Relaxed crystal structures

Pb3(IO3)2F4 (C2/m), relaxed in r2SCAN+rVV10:
{"group": "C2/m", "cell": {"a": 6.007, "b": 5.816, "c": 15.097, "beta": 83.27}, "sites": [["Pb", "2a", 0, 0, 0], ["Pb", "4i", 0.4376, 0, 0.1951], ["F", "8j", 0.2201, 0.2518, 0.0978], ["O", "8j", 0.1107, 0.2305, 0.2998], ["I", "4i", 0.0012, 0, 0.3753], ["O", "4i", 0.2185, 0, 0.4472]]}

Pb2(IO3)F3 (Aem2), relaxed in r2SCAN+rVV10:
{"group": "Aem2", "cell": {"a": 17.674, "b": 5.86, "c": 5.966}, "sites": [["Pb", "4c", 0.083, 0.25, 0.25], ["Pb", "4c", 0.2485, 0.25, 0.7453], ["F", "4a", 0, 0, 0.0022], ["F", "8d", 0.166, 0.0022, 0.0007], ["O", "8d", 0.3371, 0.0213, 0.4481], ["I", "4c", 0.4007, 0.25, 0.3564], ["O", "4c", 0.4642, 0.25, 0.5892]]}

Pb2(IO3)F3 (C2/m), relaxed in r2SCAN+rVV10:
{"group": "C2/m", "cell": {"a": 5.981, "b": 5.833, "c": 17.978, "beta": 93.99}, "sites": [["Pb", "4i", 0.266, 0, 0.0819], ["Pb", "4i", 0.7961, 0, 0.2452], ["F", "4g", 0, 0.2491, 0], ["F", "8j", 0.034, 0.2478, 0.1638], ["O", "8j", 0.5179, 0.2297, 0.3326], ["I", "4i", 0.4431, 0, 0.3957], ["O", "4i", 0.6949, 0, 0.456]]}

Pb2TeO2F4 (C2/m), relaxed in r2SCAN+rVV10:
{"group": "C2/m", "cell": {"a": 5.936, "b": 5.853, "c": 18.283, "beta": 93.71}, "sites": [["Pb", "4i", 0.265, 0, 0.0807], ["Pb", "4i", 0.7939, 0, 0.2419], ["F", "4g", 0, 0.2491, 0], ["F", "8j", 0.0316, 0.2477, 0.1614], ["O", "8j", 0.5188, 0.2326, 0.3288], ["Te", "4i", 0.4075, 0, 0.3843], ["F", "4i", 0.6787, 0, 0.451]]}

Pb3(CO3)2F2 (C2), relaxed in r2SCAN+rVV10:
{"group": "C2", "cell": {"a": 8.927, "b": 5.173, "c": 8.152, "beta": 111.85}, "sites": [["Pb", "2a", 0, 0.134, 0], ["Pb", "4c", 0.7844, 0.0536, 0.3557], ["C", "4c", 0.4266, 0.048, 0.2885], ["O", "4c", 0.2837, 0.0438, 0.2918], ["O", "4c", 0.5014, 0.2604, 0.2955], ["O", "4c", 0.4986, 0.8292, 0.2884], ["F", "4c", 0.1793, 0.4974, 0.0633]]}

Pb3(CO3)2F2 (C2), relaxed in r2SCAN+rVV10:
{"group": "C2", "cell": {"a": 8.815, "b": 5.095, "c": 8.241, "beta": 90.58}, "sites": [["Pb", "2a", 0, 0.13, 0], ["Pb", "4c", 0.6659, 0.0673, 0.3279], ["C", "4c", 0.3306, 0.0601, 0.258], ["O", "4c", 0.1849, 0.056, 0.262], ["O", "4c", 0.4038, 0.2759, 0.2657], ["O", "4c", 0.4032, 0.8387, 0.2603], ["F", "4c", 0.1595, 0.5221, 0.0637]]}

Pb2(SO4)F2 (C2/m), relaxed in r2SCAN+rVV10:
{"group": "C2/m", "cell": {"a": 9.206, "b": 5.325, "c": 11.838, "beta": 85.61}, "sites": [["Pb", "4i", 0.8417, 0, 0.4116], ["Pb", "4i", 0.1026, 0, 0.1285], ["S", "4i", 0.5202, 0, 0.3292], ["O", "4i", 0.5426, 0, 0.2059], ["O", "4i", 0.363, 0, 0.3696], ["O", "8j", 0.5894, 0.2279, 0.3765], ["F", "4i", 0.8799, 0, 0.2235], ["F", "4g", 0, 0.2382, 0]]}

Pb3(CO3)2F2 (Cm), relaxed in r2SCAN+rVV10:
{"group": "Cm", "cell": {"a": 9.005, "b": 5.106, "c": 8.143, "beta": 111.64}, "sites": [["Pb", "2a", 0.945, 0, 0], ["Pb", "2a", 0.7736, 0, 0.3546], ["Pb", "2a", 0.2041, 0, 0.6453], ["C", "2a", 0.4219, 0, 0.2837], ["C", "2a", 0.5591, 0, 0.7103], ["O", "2a", 0.2822, 0, 0.2898], ["O", "2a", 0.7048, 0, 0.7122], ["O", "4b", 0.496, 0.2179, 0.2864], ["O", "4b", 0.4882, 0.2188, 0.7042], ["F", "2a", 0.7087, 0, 0.0617], ["F", "2a", 0.331, 0, 0.9359]]}

Pb3(CO3)2F2 (C2/m), relaxed in r2SCAN+rVV10:
{"group": "C2/m", "cell": {"a": 6.034, "b": 5.405, "c": 11.036, "beta": 80.96}, "sites": [["Pb", "2a", 0, 0, 0], ["Pb", "4i", 0.754, 0, 0.3631], ["F", "4h", 0, 0.2484, 0.5], ["C", "4i", 0.2953, 0, 0.1992], ["O", "8j", 0.2555, 0.2063, 0.1474], ["O", "4i", 0.3571, 0, 0.3051]]}
